Relaxed structures from a DFT study of H2O adsorbed on Cu(111)

They can include metastable forms and reference structures, such as a clean host or a free molecule. Learned potentials proposed many of the starting structures, and made any amorphous part.

A slab (Cu64H2O), relaxed in rev-vdW-DF2 with the first 32 atoms held:
67
Lattice="10.2041 0 0 -5.102 8.837 0 0 0 22.5" pbc="T T F"
Cu 1.276 0.736 6
Cu 3.826 0.736 6
Cu 6.378 0.736 6
Cu 8.929 0.736 6
Cu 0 2.946 6
Cu 2.551 2.946 6
Cu 5.102 2.946 6
Cu 7.653 2.946 6
Cu -1.276 5.155 6
Cu 1.275 5.155 6
Cu 3.826 5.155 6
Cu 6.378 5.155 6
Cu -2.551 7.364 6
Cu 0 7.364 6
Cu 2.551 7.364 6
Cu 5.102 7.364 6
Cu 0 0 8.083
Cu 2.551 0 8.083
Cu 5.102 0 8.083
Cu 7.653 0 8.083
Cu -1.276 2.209 8.083
Cu 1.275 2.209 8.083
Cu 3.826 2.209 8.083
Cu 6.378 2.209 8.083
Cu -2.551 4.418 8.083
Cu 0 4.418 8.083
Cu 2.551 4.418 8.083
Cu 5.102 4.418 8.083
Cu -3.827 6.628 8.083
Cu -1.276 6.628 8.083
Cu 1.276 6.628 8.083
Cu 3.826 6.628 8.083
Cu -0.032 1.492 10.147
Cu 2.519 1.492 10.149
Cu 5.068 1.491 10.143
Cu 1.243 3.702 10.145
Cu 3.793 3.703 10.142
Cu -2.584 5.912 10.142
Cu -0.029 5.911 10.143
Cu 2.518 5.91 10.149
Cu 5.067 5.91 10.142
Cu -3.859 8.119 10.149
Cu 1.244 8.117 10.144
Cu 3.793 8.119 10.145
Cu 7.62 1.505 10.171
Cu -1.32 3.695 10.17
Cu 6.355 3.695 10.165
Cu -1.308 8.12 10.151
Cu 6.326 0.747 12.192
Cu 8.899 0.745 12.198
Cu 1.24 0.757 12.209
Cu 3.786 0.759 12.214
Cu -0.022 2.968 12.197
Cu 2.513 2.97 12.212
Cu 5.044 2.965 12.189
Cu -1.309 5.196 12.189
Cu 1.238 5.179 12.209
Cu 3.788 5.178 12.208
Cu 6.333 5.196 12.19
Cu -2.591 7.389 12.214
Cu -0.039 7.387 12.214
Cu 2.512 7.386 12.209
Cu 5.063 7.386 12.212
Cu 7.617 2.967 12.299
O 7.555 3.022 14.577
H 6.647 2.735 14.794
H 7.578 3.975 14.789

A slab (Cu64H2O), relaxed in rev-vdW-DF2 with the first 32 atoms held:
67
Lattice="10.2041 0 0 -5.102 8.837 0 0 0 22.5" pbc="T T F"
Cu 1.276 0.736 6
Cu 3.826 0.736 6
Cu 6.378 0.736 6
Cu 8.929 0.736 6
Cu 0 2.946 6
Cu 2.551 2.946 6
Cu 5.102 2.946 6
Cu 7.653 2.946 6
Cu -1.276 5.155 6
Cu 1.275 5.155 6
Cu 3.826 5.155 6
Cu 6.378 5.155 6
Cu -2.551 7.364 6
Cu 0 7.364 6
Cu 2.551 7.364 6
Cu 5.102 7.364 6
Cu 0 0 8.083
Cu 2.551 0 8.083
Cu 5.102 0 8.083
Cu 7.653 0 8.083
Cu -1.276 2.209 8.083
Cu 1.275 2.209 8.083
Cu 3.826 2.209 8.083
Cu 6.378 2.209 8.083
Cu -2.551 4.418 8.083
Cu 0 4.418 8.083
Cu 2.551 4.418 8.083
Cu 5.102 4.418 8.083
Cu -3.827 6.628 8.083
Cu -1.276 6.628 8.083
Cu 1.276 6.628 8.083
Cu 3.826 6.628 8.083
Cu -0.033 1.492 10.148
Cu 5.07 1.491 10.142
Cu 7.62 1.492 10.149
Cu -1.309 3.702 10.145
Cu 6.345 3.703 10.143
Cu -2.584 5.91 10.149
Cu -0.035 5.91 10.144
Cu 2.518 5.911 10.143
Cu 5.073 5.911 10.142
Cu -3.858 8.117 10.145
Cu -1.309 8.117 10.141
Cu 1.242 8.119 10.149
Cu 2.517 1.505 10.169
Cu 1.253 3.695 10.172
Cu 3.782 3.695 10.166
Cu 3.794 8.119 10.151
Cu 1.228 0.745 12.195
Cu 3.798 0.744 12.189
Cu 6.338 0.758 12.212
Cu 8.885 0.758 12.211
Cu -0.057 2.966 12.199
Cu 5.079 2.966 12.191
Cu 7.612 2.97 12.211
Cu -1.317 5.179 12.207
Cu 1.231 5.196 12.194
Cu 3.794 5.194 12.187
Cu 6.338 5.177 12.21
Cu -2.59 7.386 12.21
Cu -0.041 7.387 12.212
Cu 2.511 7.389 12.213
Cu 5.063 7.386 12.213
Cu 2.51 2.967 12.299
O 2.577 2.978 14.579
H 3.178 2.24 14.8
H 3.076 3.788 14.798
